Relaxed structures: Pnma BaBr2(001) on P63/mmc MoSe2(0001)

2 cells of BaBr2(001) on 9 of MoSe2(0001), with [110] along [11-20]; the film is strained by +4.3% and +0.5% in the plane and −1.7% along its normal. The learned potential PET-MAD placed the film on the substrate, for up to three pairs of terminations. DFT then relaxed up to 6 Å on each side of the interface, with the rest of the substrate held and the rest of the film rigid, and the same atoms of each slab alone.

The strained slab of Pnma BaBr2(001) alone (16 Ba and 32 Br atoms), relaxed in r2SCAN+rVV10:
48
Lattice="9.9299 0 0 -4.9649 8.5995 0 0 0 32" pbc="T T F"
Br 0.56 0.581 7.056
Br 3.035 4.875 7.054
Br 4.682 1.058 7.785
Ba 0.124 3.692 7.792
Br -2.775 5.362 7.785
Ba 2.617 7.987 7.79
Br 7.87 2.087 9.421
Br 0.422 6.389 9.421
Ba 5.028 3.717 9.694
Ba -2.415 8.022 9.693
Br 1.753 2.749 10.377
Br 4.236 7.048 10.376
Br 5.51 0.598 11.928
Br -1.938 4.898 11.928
Ba 8.82 1.55 12.421
Ba 1.372 5.849 12.421
Br 4.269 4.162 12.899
Br -3.178 8.462 12.899
Br 0.974 3.2 14.243
Br 3.457 7.5 14.243
Ba 3.874 1.512 14.716
Ba 6.356 5.811 14.716
Br 7.181 2.466 15.208
Br -0.267 6.765 15.208
Br 0.979 0.315 16.805
Br 3.461 4.614 16.805
Ba 0.151 3.658 17.301
Ba 2.633 7.958 17.301
Br 4.7 1.045 17.773
Br -2.747 5.345 17.773
Br 7.995 2.008 19.118
Br 0.547 6.308 19.118
Ba 5.097 3.694 19.594
Ba -2.351 7.994 19.594
Br 1.788 2.742 20.086
Br 4.271 7.042 20.086
Br 5.484 0.592 21.635
Br -1.963 4.891 21.635
Ba 8.759 1.566 22.324
Ba 1.312 5.866 22.324
Br 4.154 4.233 22.593
Br -3.294 8.533 22.593
Ba 3.857 1.534 24.226
Br 0.964 3.204 24.229
Ba 6.339 5.834 24.226
Br 3.447 7.504 24.229
Br 6.772 2.72 24.946
Br -0.675 7.019 24.946
